Relaxed structures from a DFT study of an adlayer of hfac on Cu(111)

They can include metastable forms and reference structures, such as a clean host or a free molecule. Learned potentials proposed many of the starting structures, and made any amorphous part.

A slab (C5Cu100F6HO2), relaxed in rev-vdW-DF2 with the first 50 atoms held:
114
Lattice="12.7551 0 0 -6.3776 11.0463 0 0 0 27.5" pbc="T T F"
Cu 1.275 0.736 6
Cu 3.826 0.736 6
Cu 6.378 0.736 6
Cu 8.929 0.736 6
Cu 11.48 0.736 6
Cu 0 2.946 6
Cu 2.551 2.946 6
Cu 5.102 2.946 6
Cu 7.653 2.946 6
Cu 10.204 2.946 6
Cu -1.276 5.155 6
Cu 1.275 5.155 6
Cu 3.826 5.155 6
Cu 6.378 5.155 6
Cu 8.929 5.155 6
Cu -2.551 7.364 6
Cu 0 7.364 6
Cu 2.551 7.364 6
Cu 5.102 7.364 6
Cu 7.653 7.364 6
Cu -3.827 9.573 6
Cu -1.276 9.573 6
Cu 1.275 9.573 6
Cu 3.826 9.573 6
Cu 6.378 9.573 6
Cu 0 0 8.083
Cu 2.551 0 8.083
Cu 5.102 0 8.083
Cu 7.653 0 8.083
Cu 10.204 0 8.083
Cu -1.276 2.209 8.083
Cu 1.276 2.209 8.083
Cu 3.826 2.209 8.083
Cu 6.378 2.209 8.083
Cu 8.929 2.209 8.083
Cu -2.551 4.418 8.083
Cu 0 4.418 8.083
Cu 2.551 4.418 8.083
Cu 5.102 4.418 8.083
Cu 7.653 4.418 8.083
Cu -3.827 6.628 8.083
Cu -1.276 6.628 8.083
Cu 1.275 6.628 8.083
Cu 3.826 6.628 8.083
Cu 6.378 6.628 8.083
Cu -5.102 8.837 8.083
Cu -2.551 8.837 8.083
Cu 0 8.837 8.083
Cu 2.551 8.837 8.083
Cu 5.102 8.837 8.083
Cu -0.003 1.468 10.142
Cu 7.653 1.47 10.145
Cu 1.275 3.682 10.14
Cu 6.371 3.686 10.144
Cu 2.553 5.896 10.142
Cu 5.098 5.897 10.148
Cu 3.824 8.104 10.146
Cu 6.371 8.104 10.145
Cu -5.109 10.31 10.148
Cu -2.558 10.313 10.144
Cu 0.002 10.311 10.145
Cu 2.554 10.308 10.139
Cu 5.098 10.31 10.146
Cu 2.547 1.474 10.152
Cu 5.099 1.474 10.15
Cu 10.203 1.483 10.163
Cu -1.283 3.688 10.172
Cu 3.823 3.685 10.152
Cu 8.933 3.684 10.164
Cu -2.548 5.889 10.174
Cu -0.009 5.895 10.172
Cu 7.654 5.892 10.157
Cu -3.826 8.099 10.157
Cu -1.275 8.095 10.164
Cu 1.266 8.097 10.164
Cu 1.275 0.731 12.215
Cu 3.819 0.746 12.215
Cu 6.369 0.741 12.214
Cu 8.914 0.719 12.205
Cu 11.486 0.72 12.213
Cu 0.035 2.917 12.192
Cu 2.557 2.942 12.218
Cu 5.089 2.947 12.215
Cu 7.612 2.929 12.186
Cu 10.19 2.872 12.239
Cu -1.219 5.122 12.217
Cu 1.317 5.139 12.192
Cu 3.831 5.158 12.215
Cu 6.352 5.157 12.214
Cu 8.86 5.182 12.209
Cu -2.609 7.409 12.209
Cu 0.056 7.412 12.24
Cu 2.568 7.366 12.213
Cu 5.095 7.371 12.214
Cu 7.619 7.384 12.219
Cu -3.842 9.594 12.214
Cu -1.282 9.617 12.186
Cu 1.283 9.595 12.206
Cu 3.824 9.575 12.212
Cu 6.368 9.576 12.214
O 10.131 4.321 13.856
O -1.226 6.745 13.86
C -2.474 4.429 15.125
C -1.242 6.555 15.127
F 10.422 2.111 15.606
F 8.436 3.024 15.626
F 0.843 7.575 15.61
F -0.931 8.852 15.636
C -1.85 5.487 15.792
C 9.738 3.237 15.927
C -0.473 7.613 15.932
H -1.791 5.451 16.876
F 9.833 3.414 17.261
F -0.579 7.439 17.266

A slab (C5Cu100F6HO2), relaxed in rev-vdW-DF2 with the first 50 atoms held:
114
Lattice="12.7551 0 0 -6.3776 11.0463 0 0 0 27.5" pbc="T T F"
Cu 1.275 0.736 6
Cu 3.826 0.736 6
Cu 6.378 0.736 6
Cu 8.929 0.736 6
Cu 11.48 0.736 6
Cu 0 2.946 6
Cu 2.551 2.946 6
Cu 5.102 2.946 6
Cu 7.653 2.946 6
Cu 10.204 2.946 6
Cu -1.276 5.155 6
Cu 1.275 5.155 6
Cu 3.826 5.155 6
Cu 6.378 5.155 6
Cu 8.929 5.155 6
Cu -2.551 7.364 6
Cu 0 7.364 6
Cu 2.551 7.364 6
Cu 5.102 7.364 6
Cu 7.653 7.364 6
Cu -3.827 9.573 6
Cu -1.276 9.573 6
Cu 1.275 9.573 6
Cu 3.826 9.573 6
Cu 6.378 9.573 6
Cu 0 0 8.083
Cu 2.551 0 8.083
Cu 5.102 0 8.083
Cu 7.653 0 8.083
Cu 10.204 0 8.083
Cu -1.276 2.209 8.083
Cu 1.276 2.209 8.083
Cu 3.826 2.209 8.083
Cu 6.378 2.209 8.083
Cu 8.929 2.209 8.083
Cu -2.551 4.418 8.083
Cu 0 4.418 8.083
Cu 2.551 4.418 8.083
Cu 5.102 4.418 8.083
Cu 7.653 4.418 8.083
Cu -3.827 6.628 8.083
Cu -1.276 6.628 8.083
Cu 1.275 6.628 8.083
Cu 3.826 6.628 8.083
Cu 6.378 6.628 8.083
Cu -5.102 8.837 8.083
Cu -2.551 8.837 8.083
Cu 0 8.837 8.083
Cu 2.551 8.837 8.083
Cu 5.102 8.837 8.083
Cu 5.107 1.476 10.134
Cu 7.652 1.476 10.147
Cu 10.198 1.478 10.142
Cu 3.833 3.685 10.133
Cu 6.381 3.685 10.146
Cu 8.927 3.686 10.145
Cu -2.554 5.89 10.146
Cu 2.551 5.89 10.146
Cu 5.104 5.89 10.145
Cu 7.656 5.89 10.144
Cu 3.824 8.098 10.147
Cu 6.38 8.095 10.141
Cu -0.003 10.312 10.148
Cu 2.546 10.309 10.148
Cu 5.098 10.309 10.136
Cu 0.008 1.471 10.193
Cu 2.535 1.464 10.164
Cu -1.263 3.67 10.176
Cu 1.263 3.677 10.165
Cu -0.003 5.892 10.151
Cu -3.831 8.117 10.175
Cu -1.276 8.098 10.15
Cu 1.273 8.1 10.151
Cu -5.101 10.318 10.191
Cu -2.563 10.302 10.165
Cu 6.383 0.74 12.21
Cu 8.907 0.736 12.216
Cu 11.414 0.703 12.173
Cu 3.872 0.762 12.168
Cu 7.648 2.949 12.214
Cu 10.18 2.945 12.204
Cu 2.594 2.976 12.167
Cu 5.115 2.956 12.21
Cu -1.286 5.167 12.214
Cu 1.28 5.175 12.204
Cu 3.831 5.163 12.206
Cu 6.376 5.152 12.212
Cu 8.923 5.154 12.212
Cu -2.546 7.35 12.214
Cu 5.088 7.348 12.211
Cu 7.637 7.344 12.202
Cu -0.001 7.365 12.217
Cu 2.545 7.363 12.212
Cu 6.312 9.535 12.172
Cu -1.259 9.569 12.207
Cu 1.269 9.572 12.214
Cu 3.796 9.558 12.215
Cu 1.277 0.742 12.269
Cu -0.016 2.989 12.285
Cu -3.8 9.534 12.277
O -4.508 10.504 14.029
O 0.459 1.898 14.063
C 1.01 1.994 15.204
C -4.168 10.889 15.194
F 1.589 4.288 15.397
F -1.939 10.099 15.404
C 1.824 1.033 15.821
F -0.494 3.751 15.782
F -3.546 8.662 15.764
C 0.779 3.334 15.932
C -3.187 9.952 15.926
H 2.195 1.235 16.822
F -3.109 10.203 17.249
F 1.046 3.266 17.253

A slab (C5Cu100F6HO2), relaxed in rev-vdW-DF2 with the first 50 atoms held:
114
Lattice="12.7551 0 0 -6.3776 11.0463 0 0 0 27.5" pbc="T T F"
Cu 1.275 0.736 6
Cu 3.826 0.736 6
Cu 6.378 0.736 6
Cu 8.929 0.736 6
Cu 11.48 0.736 6
Cu 0 2.946 6
Cu 2.551 2.946 6
Cu 5.102 2.946 6
Cu 7.653 2.946 6
Cu 10.204 2.946 6
Cu -1.276 5.155 6
Cu 1.275 5.155 6
Cu 3.826 5.155 6
Cu 6.378 5.155 6
Cu 8.929 5.155 6
Cu -2.551 7.364 6
Cu 0 7.364 6
Cu 2.551 7.364 6
Cu 5.102 7.364 6
Cu 7.653 7.364 6
Cu -3.827 9.573 6
Cu -1.276 9.573 6
Cu 1.275 9.573 6
Cu 3.826 9.573 6
Cu 6.378 9.573 6
Cu 0 0 8.083
Cu 2.551 0 8.083
Cu 5.102 0 8.083
Cu 7.653 0 8.083
Cu 10.204 0 8.083
Cu -1.276 2.209 8.083
Cu 1.276 2.209 8.083
Cu 3.826 2.209 8.083
Cu 6.378 2.209 8.083
Cu 8.929 2.209 8.083
Cu -2.551 4.418 8.083
Cu 0 4.418 8.083
Cu 2.551 4.418 8.083
Cu 5.102 4.418 8.083
Cu 7.653 4.418 8.083
Cu -3.827 6.628 8.083
Cu -1.276 6.628 8.083
Cu 1.275 6.628 8.083
Cu 3.826 6.628 8.083
Cu 6.378 6.628 8.083
Cu -5.102 8.837 8.083
Cu -2.551 8.837 8.083
Cu 0 8.837 8.083
Cu 2.551 8.837 8.083
Cu 5.102 8.837 8.083
Cu 0.005 1.477 10.134
Cu 2.55 1.476 10.147
Cu 5.096 1.479 10.142
Cu -1.27 3.685 10.133
Cu 1.279 3.685 10.146
Cu 3.825 3.686 10.145
Cu -2.551 5.89 10.146
Cu 0.002 5.89 10.145
Cu 2.554 5.89 10.144
Cu 5.099 5.891 10.146
Cu -1.278 8.098 10.147
Cu 1.277 8.095 10.141
Cu -5.105 10.312 10.148
Cu -2.556 10.31 10.148
Cu -0.004 10.309 10.136
Cu 7.661 1.471 10.194
Cu 10.188 1.464 10.164
Cu 6.39 3.671 10.176
Cu 8.916 3.678 10.166
Cu 7.65 5.892 10.151
Cu -3.829 8.101 10.151
Cu 3.822 8.117 10.175
Cu 6.377 8.098 10.15
Cu 2.552 10.318 10.191
Cu 5.09 10.303 10.165
Cu 1.281 0.74 12.211
Cu 3.805 0.736 12.216
Cu 6.312 0.703 12.174
Cu 11.525 0.762 12.169
Cu 2.546 2.95 12.214
Cu 5.077 2.946 12.204
Cu 0.013 2.956 12.21
Cu 10.246 2.976 12.168
Cu -1.272 5.163 12.206
Cu 1.274 5.153 12.212
Cu 3.82 5.154 12.212
Cu 6.366 5.168 12.214
Cu 8.933 5.176 12.204
Cu -0.014 7.349 12.211
Cu 2.535 7.345 12.203
Cu -2.558 7.364 12.212
Cu 5.106 7.351 12.214
Cu 7.651 7.366 12.217
Cu 1.21 9.535 12.172
Cu -3.833 9.572 12.214
Cu -1.306 9.559 12.215
Cu 6.393 9.57 12.208
Cu 8.931 0.743 12.268
Cu 7.637 2.99 12.286
Cu 3.853 9.535 12.277
O 3.135 10.521 14.026
O 8.093 1.91 14.065
C 8.641 2.005 15.208
C 3.464 10.902 15.196
F 9.228 4.297 15.404
F 5.693 10.115 15.42
C 9.451 1.042 15.825
F 7.14 3.767 15.779
F 4.085 8.672 15.76
C 8.411 3.346 15.935
C 4.441 9.962 15.93
H 9.817 1.239 16.83
F 8.672 3.276 17.257
F 4.508 10.208 17.256

A slab (C5Cu100F6HO2), relaxed in rev-vdW-DF2 with the first 50 atoms held:
114
Lattice="12.7551 0 0 -6.3776 11.0463 0 0 0 27.5" pbc="T T F"
Cu 1.275 0.736 6
Cu 3.826 0.736 6
Cu 6.378 0.736 6
Cu 8.929 0.736 6
Cu 11.48 0.736 6
Cu 0 2.946 6
Cu 2.551 2.946 6
Cu 5.102 2.946 6
Cu 7.653 2.946 6
Cu 10.204 2.946 6
Cu -1.276 5.155 6
Cu 1.275 5.155 6
Cu 3.826 5.155 6
Cu 6.378 5.155 6
Cu 8.929 5.155 6
Cu -2.551 7.364 6
Cu 0 7.364 6
Cu 2.551 7.364 6
Cu 5.102 7.364 6
Cu 7.653 7.364 6
Cu -3.827 9.573 6
Cu -1.276 9.573 6
Cu 1.275 9.573 6
Cu 3.826 9.573 6
Cu 6.378 9.573 6
Cu 0 0 8.083
Cu 2.551 0 8.083
Cu 5.102 0 8.083
Cu 7.653 0 8.083
Cu 10.204 0 8.083
Cu -1.276 2.209 8.083
Cu 1.276 2.209 8.083
Cu 3.826 2.209 8.083
Cu 6.378 2.209 8.083
Cu 8.929 2.209 8.083
Cu -2.551 4.418 8.083
Cu 0 4.418 8.083
Cu 2.551 4.418 8.083
Cu 5.102 4.418 8.083
Cu 7.653 4.418 8.083
Cu -3.827 6.628 8.083
Cu -1.276 6.628 8.083
Cu 1.275 6.628 8.083
Cu 3.826 6.628 8.083
Cu 6.378 6.628 8.083
Cu -5.102 8.837 8.083
Cu -2.551 8.837 8.083
Cu 0 8.837 8.083
Cu 2.551 8.837 8.083
Cu 5.102 8.837 8.083
Cu 5.106 1.478 10.134
Cu 7.652 1.477 10.147
Cu 10.199 1.48 10.143
Cu 3.832 3.686 10.134
Cu 6.381 3.686 10.146
Cu 8.926 3.688 10.145
Cu -2.555 5.893 10.146
Cu 2.551 5.891 10.146
Cu 5.104 5.891 10.145
Cu 7.655 5.892 10.145
Cu 3.823 8.099 10.147
Cu 6.378 8.095 10.141
Cu -0.004 10.313 10.148
Cu 2.546 10.31 10.148
Cu 5.098 10.31 10.137
Cu 0.008 1.473 10.195
Cu 2.535 1.466 10.162
Cu -1.263 3.672 10.176
Cu 1.261 3.679 10.167
Cu -0.004 5.894 10.151
Cu -3.832 8.118 10.174
Cu -1.277 8.1 10.15
Cu 1.273 8.102 10.151
Cu -5.102 10.318 10.186
Cu -2.563 10.305 10.165
Cu 6.383 0.742 12.211
Cu 8.907 0.738 12.215
Cu 11.415 0.704 12.175
Cu 3.872 0.764 12.169
Cu 10.176 2.949 12.201
Cu 2.59 2.977 12.169
Cu 5.113 2.959 12.21
Cu 7.646 2.952 12.214
Cu -1.289 5.173 12.212
Cu 1.279 5.18 12.203
Cu 3.83 5.165 12.206
Cu 6.375 5.156 12.212
Cu 8.921 5.158 12.212
Cu -2.55 7.357 12.217
Cu -0.004 7.369 12.217
Cu 2.544 7.366 12.212
Cu 5.088 7.351 12.211
Cu 7.637 7.35 12.206
Cu 6.314 9.537 12.173
Cu -1.264 9.572 12.208
Cu 1.267 9.574 12.214
Cu 3.796 9.56 12.215
Cu 1.276 0.749 12.262
Cu -0.014 2.992 12.289
Cu -3.807 9.54 12.275
O -4.544 10.657 14.015
O 0.321 2.008 14.101
C 0.914 2.132 15.215
C -4.233 11.043 15.191
F 1.519 4.424 15.374
F -2.011 10.237 15.417
C 1.752 1.182 15.819
F -0.564 3.913 15.792
F -3.631 8.814 15.776
C 0.705 3.485 15.93
C -3.263 10.103 15.932
H 2.132 1.387 16.816
F 0.989 3.429 17.249
F -3.19 10.36 17.255

A slab (C5Cu100F6HO2), relaxed in rev-vdW-DF2 with the first 50 atoms held:
114
Lattice="12.7551 0 0 -6.3776 11.0463 0 0 0 27.5" pbc="T T F"
Cu 1.275 0.736 6
Cu 3.826 0.736 6
Cu 6.378 0.736 6
Cu 8.929 0.736 6
Cu 11.48 0.736 6
Cu 0 2.946 6
Cu 2.551 2.946 6
Cu 5.102 2.946 6
Cu 7.653 2.946 6
Cu 10.204 2.946 6
Cu -1.276 5.155 6
Cu 1.275 5.155 6
Cu 3.826 5.155 6
Cu 6.378 5.155 6
Cu 8.929 5.155 6
Cu -2.551 7.364 6
Cu 0 7.364 6
Cu 2.551 7.364 6
Cu 5.102 7.364 6
Cu 7.653 7.364 6
Cu -3.827 9.573 6
Cu -1.276 9.573 6
Cu 1.275 9.573 6
Cu 3.826 9.573 6
Cu 6.378 9.573 6
Cu 0 0 8.083
Cu 2.551 0 8.083
Cu 5.102 0 8.083
Cu 7.653 0 8.083
Cu 10.204 0 8.083
Cu -1.276 2.209 8.083
Cu 1.276 2.209 8.083
Cu 3.826 2.209 8.083
Cu 6.378 2.209 8.083
Cu 8.929 2.209 8.083
Cu -2.551 4.418 8.083
Cu 0 4.418 8.083
Cu 2.551 4.418 8.083
Cu 5.102 4.418 8.083
Cu 7.653 4.418 8.083
Cu -3.827 6.628 8.083
Cu -1.276 6.628 8.083
Cu 1.275 6.628 8.083
Cu 3.826 6.628 8.083
Cu 6.378 6.628 8.083
Cu -5.102 8.837 8.083
Cu -2.551 8.837 8.083
Cu 0 8.837 8.083
Cu 2.551 8.837 8.083
Cu 5.102 8.837 8.083
Cu 7.653 1.475 10.14
Cu 10.203 1.477 10.145
Cu -1.28 3.681 10.145
Cu 1.271 3.684 10.145
Cu 3.828 3.686 10.145
Cu 6.381 3.684 10.143
Cu 8.928 3.682 10.148
Cu -2.552 5.89 10.14
Cu -0.005 5.891 10.145
Cu 7.653 5.888 10.143
Cu 6.375 8.098 10.145
Cu 2.549 10.315 10.145
Cu 5.098 10.313 10.145
Cu 0.008 1.468 10.167
Cu 2.548 1.466 10.164
Cu 5.093 1.472 10.16
Cu 2.549 5.893 10.15
Cu 5.102 5.891 10.15
Cu -3.83 8.108 10.159
Cu -1.279 8.117 10.174
Cu 1.273 8.102 10.15
Cu 3.825 8.101 10.15
Cu -5.097 10.316 10.165
Cu -2.551 10.309 10.189
Cu -0.016 10.305 10.174
Cu 8.929 0.745 12.209
Cu 11.456 0.739 12.211
Cu 1.223 0.766 12.233
Cu 3.871 0.801 12.219
Cu 6.404 0.767 12.197
Cu 10.2 2.948 12.214
Cu -0.014 2.965 12.21
Cu 2.547 2.989 12.189
Cu 5.111 2.977 12.21
Cu 7.656 2.956 12.211
Cu 8.921 5.147 12.211
Cu -1.283 5.151 12.209
Cu 1.272 5.161 12.214
Cu 3.825 5.167 12.213
Cu 6.375 5.157 12.209
Cu -2.564 7.327 12.197
Cu 0.012 7.342 12.198
Cu 7.63 7.341 12.21
Cu 2.551 7.365 12.216
Cu 5.091 7.36 12.213
Cu -3.861 9.502 12.219
Cu 1.301 9.574 12.198
Cu 3.819 9.574 12.214
Cu 6.339 9.556 12.191
Cu -1.267 9.57 12.274
O 2.566 0.007 13.817
O -1.268 9.571 14.276
C 2.623 0.006 15.109
F 0.269 0.124 15.403
F 1.378 2.01 15.382
C -1.617 9.826 15.452
C 1.432 0.713 15.777
C -2.768 10.506 15.912
F 0.605 9.844 16.295
F -0.491 7.955 16.396
C -0.613 9.297 16.508
H -2.887 10.609 16.987
F 1.487 0.695 17.123
F -0.974 9.576 17.781

A slab (C10Cu100F12H2O4), relaxed in rev-vdW-DF2 with the first 50 atoms held:
128
Lattice="12.7551 0 0 -6.3776 11.0463 0 0 0 27.5" pbc="T T F"
Cu 1.275 0.736 6
Cu 3.826 0.736 6
Cu 6.378 0.736 6
Cu 8.929 0.736 6
Cu 11.48 0.736 6
Cu 0 2.946 6
Cu 2.551 2.946 6
Cu 5.102 2.946 6
Cu 7.653 2.946 6
Cu 10.204 2.946 6
Cu -1.276 5.155 6
Cu 1.275 5.155 6
Cu 3.826 5.155 6
Cu 6.378 5.155 6
Cu 8.929 5.155 6
Cu -2.551 7.364 6
Cu 0 7.364 6
Cu 2.551 7.364 6
Cu 5.102 7.364 6
Cu 7.653 7.364 6
Cu -3.827 9.573 6
Cu -1.276 9.573 6
Cu 1.275 9.573 6
Cu 3.826 9.573 6
Cu 6.378 9.573 6
Cu 0 0 8.083
Cu 2.551 0 8.083
Cu 5.102 0 8.083
Cu 7.653 0 8.083
Cu 10.204 0 8.083
Cu -1.276 2.209 8.083
Cu 1.276 2.209 8.083
Cu 3.826 2.209 8.083
Cu 6.378 2.209 8.083
Cu 8.929 2.209 8.083
Cu -2.551 4.418 8.083
Cu 0 4.418 8.083
Cu 2.551 4.418 8.083
Cu 5.102 4.418 8.083
Cu 7.653 4.418 8.083
Cu -3.827 6.628 8.083
Cu -1.276 6.628 8.083
Cu 1.275 6.628 8.083
Cu 3.826 6.628 8.083
Cu 6.378 6.628 8.083
Cu -5.102 8.837 8.083
Cu -2.551 8.837 8.083
Cu 0 8.837 8.083
Cu 2.551 8.837 8.083
Cu 5.102 8.837 8.083
Cu -0.004 1.475 10.141
Cu 2.548 1.484 10.15
Cu 7.653 1.473 10.143
Cu -1.28 3.684 10.147
Cu 8.927 3.683 10.147
Cu -2.552 5.895 10.145
Cu 5.102 5.89 10.148
Cu -3.822 8.103 10.137
Cu -1.283 8.104 10.133
Cu 6.386 8.107 10.136
Cu -5.101 10.313 10.136
Cu -2.556 10.309 10.135
Cu -0.011 10.315 10.13
Cu 5.093 1.485 10.154
Cu 10.202 1.477 10.151
Cu 1.281 3.696 10.188
Cu 3.819 3.687 10.172
Cu 6.365 3.685 10.172
Cu 0.01 5.883 10.165
Cu 2.55 5.897 10.202
Cu 7.647 5.89 10.156
Cu 1.282 8.094 10.154
Cu 3.818 8.101 10.176
Cu 2.559 10.305 10.164
Cu 5.089 10.304 10.171
Cu 5.175 7.405 12.149
Cu 1.255 0.721 12.193
Cu 3.821 0.683 12.174
Cu 6.38 0.733 12.204
Cu 8.923 0.752 12.21
Cu 11.478 0.751 12.214
Cu -0.034 2.935 12.209
Cu 2.496 2.915 12.223
Cu 5.149 2.918 12.227
Cu 7.675 2.937 12.216
Cu 10.198 2.947 12.217
Cu -1.303 5.155 12.207
Cu 3.847 5.167 12.185
Cu 6.446 5.155 12.231
Cu 8.943 5.156 12.216
Cu -2.558 7.369 12.21
Cu -0.052 7.39 12.172
Cu 2.513 7.388 12.24
Cu 7.689 7.382 12.198
Cu -3.828 9.572 12.21
Cu -1.29 9.574 12.213
Cu 1.224 9.608 12.165
Cu 6.401 9.589 12.204
Cu 1.218 5.149 12.293
Cu 3.844 9.624 12.272
O 3.761 2.933 13.911
O 5.027 5.51 13.929
O 3.239 8.376 13.976
O 1.914 5.835 14.135
C 3.774 3.14 15.171
C 5.051 5.247 15.178
C 1.53 6.324 15.238
C 2.784 8.453 15.165
F 1.924 1.657 15.438
F -0.785 5.856 15.495
F 2.236 10.734 15.52
F 5.703 7.495 15.646
F 4.355 10.201 15.584
F 0.604 4.195 15.792
C 4.417 4.187 15.835
F 7.236 5.944 15.766
C 1.967 7.526 15.819
C 3.119 9.768 15.898
F 3.898 0.945 16.045
C 3.089 2.037 16.001
C 0.44 5.52 15.981
C 5.927 6.21 16.003
H 1.623 7.767 16.821
H 4.441 4.168 16.922
F 3.043 9.647 17.24
F 2.84 2.417 17.272
F 0.432 5.755 17.311
F 5.715 6.106 17.332

A slab (C10Cu100F12H2O4), relaxed in rev-vdW-DF2 with the first 50 atoms held:
128
Lattice="12.7551 0 0 -6.3776 11.0463 0 0 0 27.5" pbc="T T F"
Cu 1.275 0.736 6
Cu 3.826 0.736 6
Cu 6.378 0.736 6
Cu 8.929 0.736 6
Cu 11.48 0.736 6
Cu 0 2.946 6
Cu 2.551 2.946 6
Cu 5.102 2.946 6
Cu 7.653 2.946 6
Cu 10.204 2.946 6
Cu -1.276 5.155 6
Cu 1.275 5.155 6
Cu 3.826 5.155 6
Cu 6.378 5.155 6
Cu 8.929 5.155 6
Cu -2.551 7.364 6
Cu 0 7.364 6
Cu 2.551 7.364 6
Cu 5.102 7.364 6
Cu 7.653 7.364 6
Cu -3.827 9.573 6
Cu -1.276 9.573 6
Cu 1.275 9.573 6
Cu 3.826 9.573 6
Cu 6.378 9.573 6
Cu 0 0 8.083
Cu 2.551 0 8.083
Cu 5.102 0 8.083
Cu 7.653 0 8.083
Cu 10.204 0 8.083
Cu -1.276 2.209 8.083
Cu 1.276 2.209 8.083
Cu 3.826 2.209 8.083
Cu 6.378 2.209 8.083
Cu 8.929 2.209 8.083
Cu -2.551 4.418 8.083
Cu 0 4.418 8.083
Cu 2.551 4.418 8.083
Cu 5.102 4.418 8.083
Cu 7.653 4.418 8.083
Cu -3.827 6.628 8.083
Cu -1.276 6.628 8.083
Cu 1.275 6.628 8.083
Cu 3.826 6.628 8.083
Cu 6.378 6.628 8.083
Cu -5.102 8.837 8.083
Cu -2.551 8.837 8.083
Cu 0 8.837 8.083
Cu 2.551 8.837 8.083
Cu 5.102 8.837 8.083
Cu -0.011 1.476 10.13
Cu 7.65 1.475 10.137
Cu 10.192 1.476 10.138
Cu -1.285 3.676 10.133
Cu 1.275 3.679 10.142
Cu 3.83 3.684 10.148
Cu 6.38 3.682 10.14
Cu 0.004 5.89 10.127
Cu 2.555 5.892 10.148
Cu 5.103 5.891 10.144
Cu 1.282 8.11 10.135
Cu 3.826 8.107 10.143
Cu 2.547 10.319 10.139
Cu 5.09 10.318 10.129
Cu 2.562 1.465 10.157
Cu 5.09 1.465 10.172
Cu 8.925 3.703 10.166
Cu -2.558 5.902 10.178
Cu 7.664 5.904 10.189
Cu -3.818 8.102 10.22
Cu -1.284 8.099 10.173
Cu 6.385 8.098 10.151
Cu -5.09 10.301 10.151
Cu -2.555 10.3 10.217
Cu -0.014 10.303 10.164
Cu 6.408 0.748 12.207
Cu 8.929 0.741 12.211
Cu 11.456 0.747 12.212
Cu 1.216 0.778 12.153
Cu 0 2.943 12.209
Cu 7.643 2.928 12.205
Cu 10.213 2.924 12.195
Cu 2.547 2.971 12.193
Cu 5.112 2.968 12.208
Cu -1.209 5.11 12.154
Cu 1.3 5.144 12.218
Cu 6.351 5.141 12.206
Cu 3.825 5.156 12.216
Cu 0.084 7.323 12.158
Cu 2.568 7.362 12.214
Cu 5.066 7.361 12.198
Cu 7.569 7.351 12.25
Cu 1.316 9.574 12.201
Cu 3.813 9.581 12.209
Cu 6.3 9.61 12.156
Cu 3.862 0.804 12.264
Cu 8.907 5.089 12.266
Cu -2.48 7.332 12.252
Cu -3.883 9.599 12.256
Cu -1.183 9.583 12.252
O -3.132 6.014 13.977
O -4.693 8.514 14.021
O -1.705 8.458 14.015
O -3.268 10.961 13.974
C -2.69 5.938 15.164
C -1.442 8.065 15.194
C -4.957 8.915 15.197
C -3.709 11.042 15.161
F 4.192 1.795 15.548
F 5.557 8.208 15.522
F 0.802 8.762 15.52
F 2.055 2.248 15.57
F -2.067 3.69 15.581
F 8.549 4.133 15.554
F 7.12 6.708 15.803
C -1.902 6.896 15.815
C -4.502 10.089 15.812
F -0.755 10.273 15.786
C 2.986 1.313 15.901
C 9.752 4.622 15.907
C 6.819 8.013 15.98
C -0.461 8.967 15.973
H -1.602 6.704 16.842
H -4.804 10.285 16.838
F 2.965 1.167 17.242
F 9.771 4.771 17.249
F 6.821 8.264 17.306
F -0.468 8.726 17.301
